Relaxed structures: amorphous Al66Ta21Hf13 oxide

A learned potential made each cell by melting and quenching, and DFT then relaxed it at 0 K.

A cell of the glass, with its volume free (Al24Hf4O64Ta8), relaxed in r2SCAN+rVV10:
100
Lattice="10.4716 0 0 0 10.4716 0 0 0 10.4716" pbc="T T T"
O 10.352 7.909 0.041
O 3.329 3.72 0.131
Al 5.79 6.356 0.102
Hf 9.56 3.057 0.474
O 7.482 7.053 0.532
O 5.499 0.04 0.614
Al 10.057 0.101 0.633
O 8.397 9.676 0.719
O 0.894 3.876 0.838
O 2.845 8.98 0.859
O 1.877 6.337 1.037
O 4.838 7.552 1.015
O 7.457 1.93 1.075
O 6.03 4.864 1.051
Ta 5.766 2.996 1.229
Al 7.079 0.155 1.308
Al 3.593 0.283 1.273
Al 1.171 8.197 1.382
Al 2.535 2.847 1.519
Ta 8.263 5.613 1.67
O 2.026 1.177 1.839
O 4.236 2.104 1.844
O 9.805 1.501 1.896
O 9.955 6.197 2.022
O 0.34 9.683 2.01
Al 1.037 5.236 2.192
O 8.876 3.792 2.35
Al 3.77 8.117 2.396
O 2.33 4.037 2.789
O 4.253 9.838 2.785
O 2.045 7.873 2.936
O 7.116 0.341 3.113
Al 0.749 0.694 3.075
O 6.493 2.927 3.103
Ta 8.234 2.124 3.178
O 7.304 6.025 3.244
O 4.439 7.138 3.791
O 0.961 5.53 4.025
O 9.5 0.564 4.074
O 0.809 2.34 4.084
Al 6.169 6.959 4.102
O 6.628 8.669 4.076
Al 5.46 10.092 4.059
Al 1.091 7.311 4.257
O 10.05 8.106 4.281
Hf 8.558 9.241 4.506
O 1.642 0.029 4.657
Ta 1.905 3.86 4.726
O 8.54 2.806 4.918
O 3.807 4.127 4.877
O 4.954 1.111 4.983
O 4.392 9.244 5.456
Al 4.085 7.477 5.556
O 2.2 7.585 5.611
Ta 3.11 0.258 5.781
Hf 10.17 1.534 5.849
O 5.829 6.616 5.834
O 2.751 2.183 5.931
O 8.156 7.635 6.014
Hf 4.79 2.873 6.056
O 0.508 3.317 6.345
O 8.804 10.058 6.337
O 1.941 5.128 6.358
Al 8.064 3.505 6.483
O 6.392 4.003 6.523
O 8.693 5.075 6.934
Ta 7.312 6.279 7.126
O 3.805 6.8 7.223
O 8.656 2.119 7.287
Al 9.008 8.538 7.292
Ta 1.825 6.784 7.376
O 2.567 10.202 7.45
O 0.203 7.825 7.465
O 0.272 0.743 7.576
Al 1.669 3.816 7.599
O 4.638 1.453 7.676
O 3.916 3.938 7.84
Al 4.531 5.531 8.187
Al 8.94 0.701 8.32
O 8.08 7.467 8.47
O 7.154 0.297 8.684
Al 1.74 0.757 8.69
O 1.999 2.496 8.677
O 1.549 5.251 8.723
O 6.155 5.895 8.724
O 9.335 9.431 8.814
O 2.188 7.886 8.979
O 4.814 8.966 8.994
Ta 5.366 0.289 9.095
Al 0.577 8.732 9.096
Al 3.789 2.61 9.174
O 3.944 6.129 9.759
O 3.428 0.885 9.909
O 9.527 1.413 9.86
O 5.514 2.43 9.863
O 0.986 10.232 9.93
Al 3.697 8.034 10.039
Al 8.584 8.207 10.117
Al 2.409 5.221 10.293
O 8.527 4.624 10.446

A cell of the glass, with its volume free (Al24Hf4O64Ta8), relaxed in r2SCAN+rVV10:
100
Lattice="10.4233 0 0 0 10.4233 0 0 0 10.4233" pbc="T T T"
O 10.415 7.313 0.061
O 6.418 4.271 0.19
Ta 0.316 0.464 0.289
O 2.413 0.868 0.431
Al 2.322 2.707 0.673
O 0.388 2.254 0.805
O 4.134 2.59 0.838
Al 8.121 4.509 0.762
O 3.944 5.289 0.89
O 6.541 8.37 0.937
O 10.389 4.786 0.987
O 9.103 9.949 0.954
Al 5.091 3.971 1.25
O 8.351 6.293 1.156
Al 4.355 0.915 1.587
O 6.291 1.302 1.598
O 1.777 6.781 1.619
Ta 10.201 6.552 1.946
O 8.502 3.315 2.082
O 1.906 3.713 2.111
Al 2.641 5.305 2.127
O 0.735 10.351 2.145
Al 0.039 3.438 2.332
Ta 5.909 8.292 2.696
O 4.613 9.648 2.712
O 9.566 8.093 2.773
Al 9.518 9.873 2.833
O 5.621 3.747 2.89
O 3.354 1.292 3.023
Ta 7.117 2.085 3.189
O 5.559 6.561 3.244
Al 1.657 0.854 3.394
O 8.566 0.912 3.44
O 10.323 5.291 3.383
O 0.382 2.156 3.661
O 3.304 5.278 3.767
O 7.193 8.911 3.851
Al 5.05 5.029 3.971
Al 4.041 0.164 4.391
O 6.114 0.875 4.365
O 1.426 7.34 4.396
O 2.293 10.033 4.506
O 10.257 10.05 4.49
O 7.474 3.305 4.566
Al 10.358 6.367 4.935
Al 2.499 6.115 5.104
O 8.691 5.971 5.344
Al 1.066 8.889 5.265
Al 6.558 9.778 5.309
O 4.857 9.258 5.449
Ta 9.872 1.31 5.457
O 5.575 4.737 5.609
O 3.947 1.382 5.707
O 1.074 5.295 5.783
Ta 7.597 4.554 5.938
O 3.805 6.736 6.016
O 10.019 7.859 5.959
O 1.087 1.974 6.069
O 9.41 3.42 6.162
Al 0.909 3.717 6.518
O 7.562 9.178 6.644
O 8.32 1.259 6.758
O 6.89 6.297 6.808
Al 3.893 8.494 6.822
O 2.083 8.778 6.819
O 2.709 3.761 6.895
O 10.285 10.352 6.852
Al 5.114 5.953 7.033
Ta 8.548 7.331 7.179
Ta 3.325 2.054 7.259
O 7.206 3.817 7.627
Al 1.16 9.841 7.871
Al 8.556 10.194 7.857
O 9.598 6.061 8.027
O 4.813 7.436 7.981
O 4.275 9.762 8.142
O 0.346 3.498 8.188
O 2.215 0.816 8.289
Hf 8.873 2.709 8.287
O 4.764 2.35 8.374
O 4.819 4.925 8.522
O 9.338 8.681 8.495
Al 5.999 3.533 8.932
O 7.229 7.389 9.006
O 9.623 0.895 9.126
O 2.101 6.336 9.248
O 7.22 9.933 9.314
O 7.165 2.168 9.407
Hf 0.362 5.047 9.428
Hf 5.483 8.593 9.398
Al 3.397 5.163 9.543
O 1.308 9.387 9.627
Al 3.243 10.222 9.6
O 8.884 4.165 9.658
O 2.212 3.885 9.795
Al 6.536 0.843 10.272
Hf 8.459 8.14 10.33
O 3.527 8.47 10.347
O 4.883 0.154 10.417
Al 1.891 7.7 10.371

A cell of the glass, with its volume free (Al23Hf5O62Ta7), relaxed in r2SCAN+rVV10:
97
Lattice="10.2567 0 0 0 10.2567 0 0 0 10.2567" pbc="T T T"
O 5.929 7.597 0.005
O 6.692 5.298 0.101
O 2.18 9.811 0.127
O 9.735 0.8 0.289
O 9.91 8.283 0.323
O 7.297 0.36 0.374
Al 1.249 1.119 0.457
Ta 1.513 7.947 0.597
O 5.176 3.557 0.814
O 3.161 1.878 1.011
O 4.666 9.551 0.973
Al 8.777 9.643 1.003
O 3.375 6.963 1.079
Al 2.676 5.374 1.348
O 8.566 5.815 1.414
O 1.033 6.126 1.418
O 7.921 2.999 1.475
O 7.69 8.25 1.538
Al 4.872 7.759 1.596
Hf 6.755 4.58 2.052
Ta 3.2 0.029 2.171
O 1.3 0.846 2.204
Al 4.23 2.936 2.185
O 1.759 8.705 2.421
Al 9.933 5.841 2.501
O 3.053 4.245 2.611
O 5.669 6.393 2.6
O 9.223 9.689 2.777
O 4.312 1.364 3.068
O 4.125 8.664 3.081
Al 8.196 8.303 3.204
O 5.574 3.441 3.459
O 0.078 4.449 3.472
Al 0.566 10.05 3.558
O 9.322 7.031 3.722
O 7.716 4.788 3.79
O 2.247 6.49 3.972
O 2.506 10.254 4.16
O 6.816 8.189 4.314
O 2.109 2.505 4.432
Al 5.746 6.71 4.355
Hf 1.983 4.569 4.476
Ta 2.74 8.247 4.504
O 0.777 8.605 4.766
O 10.207 0.851 4.894
Al 6.649 3.71 4.913
Al 9.176 4.674 4.882
Hf 3.998 1.849 5.032
O 7.525 0.751 5.181
O 4.354 7.296 5.225
O 4.93 0.004 5.367
Al 9.799 7.525 5.444
O 5.983 5.334 5.543
O 8.284 3.248 5.593
Al 1.317 1.58 5.67
O 3.535 4 5.667
O 0.472 5.248 5.774
Ta 6.584 9.596 5.849
Al 8.945 1.612 5.948
O 8.56 6.012 6.081
O 8.588 8.769 6.107
O 5.609 2.678 6.199
O 2.841 8.625 6.49
O 2.788 1.183 6.605
O 0.274 2.489 6.733
Al 4.722 4.557 6.852
Al 4.284 7.588 7.042
O 6.171 7.724 6.975
Al 7.098 6.184 7.082
O 0.107 7.538 7.183
Al 9.948 5.846 7.409
O 8.799 0.69 7.52
O 3.72 5.948 7.546
O 6.261 0.186 7.641
Al 5.536 1.851 7.858
O 6.162 4.974 7.905
Ta 9.358 9.196 7.859
Hf 2.781 9.988 8.071
O 0.918 4.838 8.247
O 0.82 9.854 8.192
Al 0.545 3.103 8.323
O 4.412 3.385 8.371
O 4.248 8.662 8.503
O 8.48 6.204 8.554
Al 2.441 5.625 8.706
O 4.296 1.018 8.956
O 6.712 2.552 9.033
O 7.923 8.701 9.106
O 1.7 2.114 9.242
O 1.896 7.203 9.195
O 9.378 3.17 9.278
Al 5.815 4.112 9.412
Hf 5.813 9.525 9.506
Al 3.391 2.67 9.683
O 2.848 4.514 10.054
Ta 8.202 2.073 10.195
Ta 7.776 6.905 10.255

A cell of the glass, with its volume free (Al24Hf5O66Ta8), relaxed in r2SCAN+rVV10:
103
Lattice="10.6072 0 0 0 10.6072 0 0 0 10.6072" pbc="T T T"
O 4.381 2.957 0.048
Ta 4.135 9.589 0.379
O 7.298 0.574 0.507
O 9.984 0.155 0.586
O 2.557 5.082 0.569
Ta 5.972 2.034 0.696
Ta 0.135 2.046 0.916
Al 3.503 6.522 0.865
O 7.945 6.683 0.861
Ta 9.546 5.765 1.131
O 3.296 0.369 1.228
O 5.216 6.647 1.251
O 10.115 3.85 1.521
O 1.992 2.858 1.562
O 6.811 3.397 1.592
Al 8.486 0.191 1.83
O 0.175 6.844 1.916
O 1 0.827 2.249
O 9.149 1.799 2.194
O 4.8 9.057 2.178
Al 2.496 4.504 2.29
O 5.226 1.528 2.444
O 3.13 6.562 2.614
Al 2.67 1.361 2.72
O 4.034 3.935 2.666
O 1.686 8.699 2.913
O 9.365 9.593 2.853
Al 0.444 9.93 2.947
O 7.098 10.438 2.912
O 8.669 5.158 2.982
Al 4.974 7.255 3.027
Al 9.018 3.354 3.057
Al 1.418 6.887 3.214
Al 5.275 10.487 3.295
Hf 5.686 3.488 3.445
O 1.307 5.008 3.482
O 5.872 5.556 3.712
O 6.67 7.829 3.781
O 3.496 0.121 3.898
O 7.628 2.965 4.141
O 2.217 2.358 4.19
Ta 7.649 6.202 4.205
Hf 7.991 9.511 4.473
O 10.066 3.212 4.599
O 9.07 7.504 4.592
O 0.804 10.306 4.648
Al 1.166 3.713 4.671
O 4.235 8.004 4.669
Hf 2.495 9.126 4.793
O 1.208 7.33 4.958
O 5.913 10.14 4.954
O 4.744 2.755 5.105
O 8.939 0.525 5.284
Al 8.671 2.302 5.492
Al 3.021 2.328 5.837
O 7.641 5.46 5.902
Al 10.327 7.473 5.852
O 2.336 4.063 6.024
Ta 5.566 8.569 6.087
O 7.403 8.597 6.322
Hf 0.082 0.178 6.446
O 7.283 2.393 6.624
Al 5.588 2.609 6.604
O 1.612 1.634 6.791
O 5.479 6.77 6.82
O 9.892 8.932 6.786
O 1.998 9.334 6.767
O 9.672 2.12 7.123
O 4.24 1.66 7.271
O 9.924 6.524 7.298
O 5.522 4.121 7.501
O 4.798 9.485 7.485
Al 2.231 4.822 7.622
Ta 6.757 5.675 7.664
O 2.32 6.533 7.879
O 0.645 4.064 8.038
Al 0.614 2.219 8.243
O 8.298 4.354 8.179
Al 9.16 7.985 8.243
Al 4.196 0.283 8.34
Al 9.892 5.105 8.344
O 7.411 0.604 8.418
O 0.202 0.393 8.508
Ta 8.138 2.302 8.497
Hf 2.079 8.332 8.543
O 7.699 6.97 8.689
O 3.25 4.04 8.826
Al 5.012 3.971 9.227
O 0.228 8.371 9.234
O 2.981 10.055 9.286
O 8.536 9.236 9.398
O 6.52 2.856 9.506
O 5.781 5.581 9.504
Al 10.113 9.948 9.683
Al 6.963 10.058 9.691
O 5.203 0.379 9.866
O 1.36 2.311 9.908
O 9.471 2.363 9.855
O 10.076 5.637 9.982
O 5.952 8.664 10.245
Al 2.659 3.42 10.446
O 3.092 7.95 10.528
Al 6.447 6.932 10.559
